Relaxed structures: amorphous Al69Ba17Hf14 oxide

A learned potential made each cell by melting and quenching, and DFT then relaxed it at 0 K.

A cell of the glass, with its volume free (Al28Ba7Hf6O61), relaxed in r2SCAN+rVV10:
102
Lattice="11.2233 0 0 0 11.2233 0 0 0 11.2233" pbc="T T T"
Ba 1.553 4.198 0.026
Al 2.827 7.94 0.124
O 10.276 9.744 0.076
O 7.69 10.762 0.185
O 2.769 6.244 0.346
Al 10.977 8.159 0.556
O 4.007 2.385 0.848
Al 7.431 9.108 0.79
Al 9.077 4.469 0.972
Ba 6.762 1.833 1.11
Al 4.441 10.159 1.449
O 1.132 0.153 1.465
O 10.687 4.823 1.463
O 3.519 8.665 1.63
O 8.625 8.312 1.763
O 6.038 9.487 1.879
O 8.084 3.801 2.232
O 0.277 7.475 2.187
O 1.933 3.339 2.423
O 3.742 0.134 2.629
O 4.993 6.191 2.64
Al 10.959 5.874 2.768
Hf 3.585 2.321 2.85
Al 1.969 11.134 2.949
Al 4.012 7.61 2.984
O 5.503 3.004 3.148
O 6.921 0.468 3.41
Al 8.892 7.813 3.375
Al 5.27 4.748 3.615
O 9.351 6.08 3.555
O 2.486 7.202 3.769
Al 0.902 8.206 3.819
O 10.224 2.992 3.872
O 1.546 9.794 3.887
O 1.716 1.325 3.977
Hf 6.294 9.802 3.967
Hf 0.866 3.16 4.106
O 0.793 5.248 4.067
O 10.295 8.624 4.068
Hf 8.464 4.207 4.165
O 3.6 4.394 4.185
O 4.709 8.657 4.221
Ba 9.742 0.331 4.298
O 7.669 8.512 4.438
O 6.66 5.016 4.645
Al 2.455 5.657 4.563
Hf 6.136 1.539 4.997
O 4.108 1.802 4.986
O 7.983 2.386 4.974
O 5.888 10.886 5.632
O 0.714 7.751 5.689
Al 10.27 8.391 5.824
O 1.577 3.312 6.106
Ba 3.133 9.994 6.057
Al 3.183 2.442 6.317
O 9.002 4.34 6.28
O 2.671 5.844 6.314
Ba 6.513 7.047 6.432
O 10.195 9.988 6.356
O 9.219 7.226 6.528
O 9.71 1.314 6.771
Al 8.476 2.598 6.783
O 6.669 2.13 7.035
Al 1.36 6.846 7.041
O 4.34 3.522 7.196
O 2.617 1.14 7.305
Al 9.55 5.702 7.258
O 0.105 5.546 7.448
O 4.888 8.801 7.492
Al 0.957 3.997 7.66
Al 3.586 5.049 7.67
Al 10.051 11.059 7.669
O 2.222 7.885 8.08
Al 5.624 2.822 8.301
O 4.646 6.211 8.339
Al 1.45 1.212 8.546
O 8.755 2.993 8.523
Al 3.908 7.827 8.544
O 0.373 11.065 8.632
O 0.328 2.676 8.703
O 2.289 4.473 8.655
O 8.601 5.804 8.769
O 8.774 10.697 8.808
Ba 6.099 10.436 8.97
O 4.911 1.636 9.341
O 6.366 3.954 9.417
Al 10.003 2.371 9.589
Al 8.066 4.28 9.624
O 2.163 1.067 10.163
O 4.112 8.272 10.208
Al 8.619 6.865 10.303
O 7.371 8.097 10.538
Al 9.143 10.797 10.489
O 10.269 0.959 10.601
Al 3.863 1.288 10.683
O 10.269 7.032 10.711
O 9.272 3.41 10.804
Hf 0.76 10.833 10.889
Ba 5.315 5.957 11.057
O 7.969 5.441 11.18
O 1.339 8.874 11.155
O 4.535 10.996 11.195

A cell of the glass, with its volume free (Al28Ba7Hf5O59), relaxed in r2SCAN+rVV10:
99
Lattice="11.0124 0 0 0 11.0124 0 0 0 11.0124" pbc="T T T"
Al 4.168 0.111 0.013
O 5.924 0.227 0.232
O 4.152 9.423 0.575
Al 6.546 1.865 0.704
O 8.15 6.156 0.784
Al 1.143 1.564 0.893
O 3.081 1.09 0.989
O 8.257 2.053 1.053
O 10.504 8.445 1.102
Al 5.908 9.362 1.053
O 3.748 4.265 1.417
Ba 1.141 5.148 1.599
O 3.02 7.11 1.578
O 6.07 7.536 1.688
O 10.785 1.091 2.006
Ba 1.815 9.517 2.118
O 8.408 10.558 2.108
O 5.673 2.135 2.168
Hf 4.667 6.022 2.228
Al 9.036 1.127 2.33
Hf 3.756 2.506 2.39
O 1.678 2.511 2.487
O 6.343 5.035 2.452
Al 7.587 6.352 2.489
Al 10.004 8.127 2.729
O 6.032 9.897 2.733
O 8.263 7.998 3.092
O 10.761 6.664 3.275
O 10.657 3.96 3.407
Al 7.707 9.657 3.406
O 10.546 9.475 3.683
O 3.483 0.101 3.791
Hf 0.165 2.153 3.843
O 8.303 5.574 3.936
O 9.178 1.698 4.008
Al 4.937 10.162 4.017
O 4.378 6.332 4.128
Al 10.004 5.369 4.173
O 4.082 2.807 4.319
Ba 6.781 3.493 4.352
Al 4.047 1.261 5.062
O 5.311 8.795 5.101
Al 0.398 9.666 5.15
O 7.704 9.934 5.142
O 5.603 0.41 5.171
O 1.655 8.489 5.186
O 0.759 0.412 5.255
Al 4.92 7.107 5.56
O 1.888 5.374 5.652
O 0.645 2.812 5.845
O 10.152 5.285 5.922
Al 2.008 7.021 6.035
Ba 8.586 7.487 6.089
Al 6.174 9.978 6.217
Al 0.618 4.5 6.392
O 6.255 6.356 6.41
Al 1.435 1.413 6.54
Ba 8.97 0.669 6.63
O 3.178 1.358 6.6
O 10.465 9.418 6.617
O 3.593 7.489 6.698
O 4.602 10.23 7.189
O 7.052 9.345 7.64
O 5.792 1.692 7.749
O 1.048 7.078 7.666
Al 3.567 8.936 7.704
Al 4.338 0.834 7.886
Al 6.403 5.486 7.936
Al 0.383 8.716 7.911
O 7.503 4.132 8.101
O 1.919 9.663 8.06
O 0.808 4.281 8.218
O 1.036 1.333 8.277
O 4.899 4.796 8.388
Al 6.893 2.585 8.728
Al 6.343 8.445 8.935
O 8.351 1.643 8.99
Al 1.18 5.865 8.994
O 6.957 6.761 9.1
O 4.548 8.34 9.061
Al 1.356 2.891 9.228
O 10.303 8.78 9.249
Al 1.766 10.984 9.272
O 3.535 0.261 9.384
O 3.053 2.908 9.48
O 2.682 5.733 9.914
Hf 4.31 4.277 10.107
O 10.966 6.135 10.221
O 6.065 2.971 10.361
Ba 9.102 4.114 10.374
O 1.688 8.279 10.4
Ba 9.05 10.677 10.538
Al 10.977 7.865 10.581
O 6.828 8.733 10.637
Hf 3.461 7.524 10.68
O 0.971 0.128 10.787
O 0.613 2.905 10.817
O 5.098 6.113 10.94
Al 6.774 6.88 10.991

A cell of the glass, with its volume free (Al28Ba7Hf6O61), relaxed in r2SCAN+rVV10:
102
Lattice="11.0779 0 0 0 11.0779 0 0 0 11.0779" pbc="T T T"
O 2.807 4.704 0.162
Al 6.665 7.083 0.263
O 4.795 2.556 0.357
O 5.43 5.854 0.399
O 9.11 9.551 0.553
O 6.162 0.391 0.662
O 8.149 6.151 0.673
Al 10.606 8.632 0.683
Ba 0.568 1.187 0.75
Ba 7.216 3.664 1.247
Al 3.539 3.479 1.276
Hf 7.929 10.907 1.281
Al 2.343 7.897 1.407
O 6.238 8.463 1.427
Al 4.598 1.029 1.451
O 8.988 1.445 1.703
O 2.885 1.9 1.749
O 1.446 6.288 1.664
O 1.049 9.034 1.73
O 3.993 10.46 1.71
O 10.14 7.748 2.349
Al 4.882 9.121 2.391
O 3.669 7.873 2.497
O 4.459 4.096 2.634
Al 11.067 6.283 2.686
O 5.332 1.47 3.066
O 10.144 4.903 3.06
O 10.835 10.76 3.139
O 7.808 10.584 3.21
O 0.164 2.233 3.32
Ba 7.853 7.739 3.355
Hf 0.117 8.927 3.718
Hf 9.567 1.118 3.76
Al 4.911 3.001 3.95
O 5.557 9.606 4.003
Al 6.431 0.383 4.076
Ba 2.423 0.602 4.055
Al 10.801 3.705 4.118
Ba 3.346 6.006 4.209
O 0.752 6.926 4.179
O 7.692 1.672 4.366
O 6.365 3.835 4.641
O 3.413 2.875 4.858
O 9.601 8.825 4.909
O 1.025 4.41 5.106
O 9.634 2.972 5.224
O 6.115 6.98 5.179
Al 5.163 8.521 5.401
O 3.44 8.415 5.46
O 5.606 0.887 5.563
Al 7.818 2.976 5.6
O 0.937 9.521 5.604
O 9.892 0.35 5.712
Al 6.279 5.273 5.724
Al 0.522 6.06 5.728
Al 2.15 3.309 5.971
Al 10.32 9.791 6.208
O 1.182 1.918 6.4
O 4.741 5.072 6.409
O 10.051 6.133 6.41
O 7.756 4.689 6.513
O 1.94 6.326 6.648
Al 2.405 9.252 6.581
O 5.612 9.245 6.907
O 3.15 10.844 6.95
Hf 10.317 1.731 7.141
O 8.17 2.099 7.143
Hf 5.222 0.088 7.231
Al 9.253 5.014 7.462
O 2.748 3.5 7.598
Ba 7.737 7.856 7.716
O 9.757 9.346 7.781
O 10.391 3.699 7.901
Al 4.015 4.668 7.873
O 0.488 0.177 7.965
O 2.013 8.539 8.198
Hf 2.284 1.269 8.312
Al 2.128 6.749 8.295
O 6.75 0.011 8.522
O 4.415 1.459 8.644
Al 7.796 1.384 8.718
O 3.701 6.19 8.827
O 8.902 5.755 8.99
Al 10.36 10.437 8.978
O 9.452 0.876 9.067
O 1.185 5.595 9.247
Al 0.389 3.972 9.273
O 4.902 4.122 9.281
O 1.142 2.422 9.525
Al 5.337 2.504 9.754
O 7.073 2.473 9.85
O 6.641 7.878 9.829
Al 1.837 9.337 9.8
O 2.545 10.925 9.777
Ba 5.046 9.667 10.187
Al 4.237 5.411 10.348
O 0.172 9.665 10.293
Al 9.476 5.896 10.608
O 2.574 8.036 10.756
O 10.738 4.509 10.866
O 10.793 7.044 10.958
Al 1.1 5.719 11.062

A cell of the glass, with its volume free (Al28Ba7Hf6O61), relaxed in r2SCAN+rVV10:
102
Lattice="11.225 0 0 0 11.225 0 0 0 11.225" pbc="T T T"
O 0.627 4.789 0.169
Ba 6.542 1.916 0.306
O 4.063 10.064 0.46
Ba 5.372 7.458 0.714
Al 10.488 3.934 0.927
O 1.11 9.809 0.885
O 9.079 8.107 1.247
Al 8.484 6.463 1.252
O 7.849 10.686 1.435
Al 2.73 9.953 1.528
O 10.955 2.697 2.043
O 9.612 5.221 1.971
Ba 0.457 7.393 2.102
Ba 10.605 0.088 2.39
O 5.486 0.776 2.409
O 4.896 3.774 2.516
O 7.228 6.397 2.535
O 2.823 8.536 2.596
O 5.703 8.833 2.947
O 4.438 6.443 2.998
Hf 6.713 10.551 3.073
O 2.85 10.993 3.057
O 1.856 4.158 3.38
Al 4.254 8.065 3.542
Al 4.261 0.691 3.648
Al 0.47 3.096 3.588
Al 3.471 3.665 3.565
Hf 5.806 5.164 3.599
Al 9.241 4.915 3.735
Al 7.655 7.445 3.926
O 0.504 9.299 3.856
O 7.669 4.204 4.154
O 8.02 9.09 4.231
Al 2.196 9.702 4.166
O 0.757 1.529 4.333
O 9.156 6.565 4.426
O 3.559 2.097 4.493
O 10.5 4.019 4.49
O 7.678 0.347 4.58
O 5.158 10.932 4.808
O 4.282 4.553 4.948
O 6.419 6.742 5.013
O 3.453 8.631 5.001
O 6.125 2.222 5.313
Al 8.399 10.237 5.483
Al 0.088 9.499 5.647
Al 7.529 3.265 5.667
O 1.598 10.475 5.756
Al 6.303 0.538 5.882
Hf 1.94 1.557 5.925
O 9.998 10.566 5.855
Al 4.847 3.249 5.982
O 11.145 7.826 6.018
Ba 1.752 5.901 6.104
Al 9.768 6.813 6.129
O 1.088 3.292 6.338
O 8.986 2.723 6.363
Al 10.521 3.65 6.552
O 6.295 4.207 6.679
O 10.426 5.373 6.745
Al 6.615 7.095 6.701
Al 3.876 9.094 6.675
O 7.319 10.431 6.861
O 8.34 7.327 7.076
O 5.444 8.353 7.092
O 3.765 2.622 7.211
O 3.563 10.721 7.211
O 2.685 8.107 7.561
O 1.295 1.004 7.73
O 6.007 1.052 7.659
Al 1.881 10.536 7.804
Ba 9.803 0.695 8.14
O 0.277 9.8 8.137
O 6.265 6.394 8.341
O 10.625 3.185 8.391
Al 6.457 4.603 8.397
Al 4.832 2.024 8.523
Al 6.563 10.782 8.456
O 8.138 4.723 8.695
O 1.91 5.627 8.845
Al 5.53 8.121 8.912
Al 2.613 7.271 9.084
O 5.205 9.898 9.151
Ba 1.828 2.959 9.275
O 5.572 3.426 9.296
Hf 8.43 6.831 9.27
Al 9.574 4.098 9.418
O 10.187 5.789 9.616
O 2.243 10.285 9.587
O 4.186 7.398 9.771
O 7.106 8.402 9.807
O 9.717 8.382 9.824
O 7.652 11.147 9.763
O 4.181 1.182 9.896
Al 0.627 5.909 10.056
Hf 0.364 9.45 10.116
Al 3.891 10.671 10.058
O 1.26 7.559 10.321
O 10.181 10.745 10.808
O 9.355 3.33 10.969
O 7.67 6.113 11.011
Hf 8.507 9.668 10.958

A cell of the glass, with its volume free (Al28Ba7Hf5O59), relaxed in r2SCAN+rVV10:
99
Lattice="11.0243 0 0 0 11.0243 0 0 0 11.0243" pbc="T T T"
O 7.399 5.132 0.048
Al 9.293 5.119 0.075
O 0.117 5.545 0.059
Al 10.933 7.407 0.113
O 7.537 10.436 0.077
Ba 3.029 1.811 0.161
Al 6.506 3.524 0.247
O 0.69 2.919 0.334
Al 5.999 9.099 0.337
O 9.402 1.39 0.384
O 4.869 4.093 0.406
Al 9.219 10.653 0.582
O 1.713 7.534 0.806
O 7.212 8.076 1.273
O 4.403 8.741 1.266
Al 2.535 9.076 1.362
O 9.613 4.13 1.533
Al 0.536 4.199 1.573
O 9.988 7.626 1.638
Al 8.848 2.516 1.666
O 7.136 2.859 1.72
O 2.356 4.617 1.692
O 1.489 10.294 2.05
O 4.085 6.339 2.166
Al 2.251 6.431 2.174
O 9.482 10.074 2.211
Hf 4.286 4.194 2.321
Al 8.449 8.532 2.447
O 3.957 2.271 2.543
O 0.609 5.817 2.737
Al 4.42 8.043 2.987
Al 0.071 10.045 3.048
O 2.583 8.02 3.125
O 9.036 1.924 3.27
Al 10.341 6.963 3.275
O 0.46 3.351 3.397
Ba 6.543 0.675 3.6
O 8.573 7.109 3.583
O 7.372 9.329 3.636
O 4.482 9.72 3.735
O 5.417 4.54 3.918
O 0.184 8.446 3.896
O 0.231 0.383 4.108
Al 10.553 1.943 4.092
Ba 8.074 4.346 4.175
Ba 2.804 0.819 4.279
Al 0.819 4.864 4.365
O 5.209 7.384 4.469
O 10.379 5.815 4.82
O 2.145 6.114 4.834
Al 1.74 7.927 4.783
Hf 7.289 7.952 5.097
Al 5.307 5.741 5.184
Al 4.558 9.409 5.469
O 10.217 2.427 5.782
O 1.499 4 5.831
O 6.948 6.032 5.776
O 4.853 0.157 5.898
O 2.929 8.735 5.939
O 7.859 0.403 6.059
Al 10.15 6.871 6.222
O 0.648 7.736 6.302
O 8.892 8.058 6.273
O 6.134 9.099 6.339
O 7.687 3.171 6.443
Al 2.621 5.269 6.374
O 4.319 5.253 6.516
O 1.617 1.356 6.649
Al 8.719 1.82 6.689
Al 0.648 2.769 6.748
Al 6.338 10.862 6.779
O 9.919 5.794 7.563
Hf 1.917 8.065 7.834
O 2.009 5.912 7.929
Ba 7.327 4.846 8.029
Al 1.92 0.492 8.058
Ba 9.076 9.717 8.143
O 9.514 1.425 8.246
O 1.121 9.893 8.262
O 0.645 3.436 8.388
O 6.756 10.9 8.438
O 3.506 0.426 8.689
O 3.639 8.47 8.756
Hf 0.18 5.39 8.932
O 0.593 7.485 9.381
O 0.984 0.908 9.589
Al 3.849 10.006 9.555
O 9.537 4.101 9.676
Hf 10.504 2.304 9.813
Al 6.546 0.513 10.007
Al 0.902 10.21 10.036
O 6.534 2.245 10.104
O 6.134 7.737 10.123
Ba 3.916 6.402 10.385
O 9.124 6.833 10.393
O 10.389 9.717 10.639
O 5.158 10.534 10.603
O 2.475 9.903 10.74
Al 7.45 6.954 10.948

A cell of the glass, with its volume free (Al28Ba6Hf6O60), relaxed in r2SCAN+rVV10:
100
Lattice="10.9693 0 0 0 10.9693 0 0 0 10.9693" pbc="T T T"
O 10.502 9.007 0.236
O 8.506 1.883 0.344
O 1.334 4.427 0.263
O 5.951 0.569 0.406
Al 4.47 3.754 0.748
Ba 7.628 4.86 0.659
O 3.419 2.341 0.817
Al 10.782 5.194 0.772
O 8.269 9.986 0.82
O 3.658 5.224 1.182
Al 7.556 0.585 1.33
Al 4.683 1.249 1.474
O 0.519 1.759 1.631
Al 9.774 2.178 1.583
O 9.889 3.913 1.568
Al 9.351 8.771 1.562
O 2.147 8.519 1.687
O 5.529 2.849 1.928
O 8.423 7.333 1.952
Ba 4.945 7.497 2.173
O 0.09 6.234 2.264
O 3.917 0.224 2.646
O 8.937 0.995 2.595
Al 1.017 7.705 2.734
O 6.599 0.298 2.921
O 6.132 5.306 2.923
O 10.533 8.723 2.886
Al 9.476 6.756 3.225
Ba 1.294 3.897 3.298
Al 5.352 3.823 3.381
Ba 1.232 10.932 3.455
O 8.779 5.202 3.766
Al 8.138 0.104 3.91
Al 5.122 10.916 3.881
O 3.753 3.77 4.04
O 7.919 9.316 4.178
O 1.677 7.355 4.312
Al 7.146 5.318 4.537
O 5.192 9.339 4.588
O 6.361 3.65 4.811
O 1.897 1.899 4.913
O 9.652 7.375 4.898
O 9.752 10.806 4.93
O 4.922 1.328 5.023
O 10.024 2.837 5.018
O 6.36 6.823 5.006
Al 6.631 8.53 5.148
Al 3.503 2.42 5.191
Al 9.569 4.488 5.21
O 7.719 1.19 5.297
Al 9.226 9.057 5.447
O 0.203 5.139 5.526
Al 9.432 1.392 5.715
Al 6.352 2.146 5.766
Hf 0.499 7.088 5.923
Ba 4.097 5.951 6.075
O 8.145 4.856 6.166
O 10.719 9.008 6.472
O 7.661 8.746 6.612
O 3.652 3.235 6.743
O 2.136 7.093 7.124
Ba 1.068 3.172 7.343
O 9.983 1.257 7.355
O 6.277 2.284 7.461
O 1.973 0.226 7.729
Al 7.496 4.733 7.789
Hf 0.207 10.456 7.83
O 5.725 4.766 7.887
O 10.757 6.523 8.047
O 5.307 7.328 8.071
Al 7.165 8.1 8.23
Hf 4.667 2.937 8.453
O 7.781 6.343 8.55
Al 1.306 7.225 8.634
O 8.369 3.623 8.8
O 0.872 8.898 8.908
O 4.757 0.825 8.978
O 3.357 5.143 9.141
Al 9.41 6.81 9.143
Al 3.05 0.303 9.152
O 2.77 2.271 9.215
Al 5.047 5.758 9.215
O 8.76 8.483 9.152
Hf 9.122 1.869 9.266
O 6.195 9.292 9.301
O 7.87 0.236 9.358
Al 4.734 8.348 9.422
O 10.322 0.024 9.556
Al 6.169 0.044 9.655
O 10.918 2.612 9.725
O 3.415 9.445 9.675
Al 9.074 9.908 10.144
O 5.394 4.009 10.252
O 1.832 7.051 10.317
O 4.994 6.987 10.547
O 9.773 5.993 10.615
O 1.957 0.205 10.664
Al 2.643 5.546 10.722
Hf 1.54 9.166 10.831
Hf 1.52 2.225 10.859
